Relaxed crystal structures

CaHgF4 (P4/mmm), relaxed in r2SCAN:
{"group": "P4/mmm", "cell": {"a": 3.885, "c": 5.512}, "sites": [["Ca", "1a", 0, 0, 0], ["Hg", "1d", 0.5, 0.5, 0.5], ["F", "4i", 0, 0.5, 0.2434]]}

Li2CaMgF6 (P21), relaxed in r2SCAN:
{"group": "P2_1", "cell": {"a": 5.269, "b": 5.601, "c": 7.486, "beta": 89.82}, "sites": [["Ca", "2a", 0.7246, 0.07, -0.0008], ["Li", "2a", 0.6965, 1.1429, 0.4935], ["Mg", "2a", 0.7662, 0.5043, 0.7371], ["Li", "2a", 0.7711, 0.5242, 0.267], ["F", "2a", 0.861, 0.462, -0.0026], ["F", "2a", 0.6244, 0.4909, 0.4995], ["F", "2a", 0.4571, 0.2954, 0.8163], ["F", "2a", 0.4346, 0.2783, 0.1826], ["F", "2a", 0.0897, 0.6637, 0.7073], ["F", "2a", 0.0928, 0.6775, 0.2976]]}

Li2CaF4 (Cmcm), relaxed in r2SCAN:
{"group": "Cmcm", "cell": {"a": 3.113, "b": 9.54, "c": 9.645}, "sites": [["Ca", "4c", 0, 0.3904, 0.25], ["Li", "8f", 0, 0.1314, 0.0614], ["F", "4c", 0, 0.0605, 0.25], ["F", "8f", 0, 0.2201, 0.6132], ["F", "4b", 0, 0.5, 0]]}
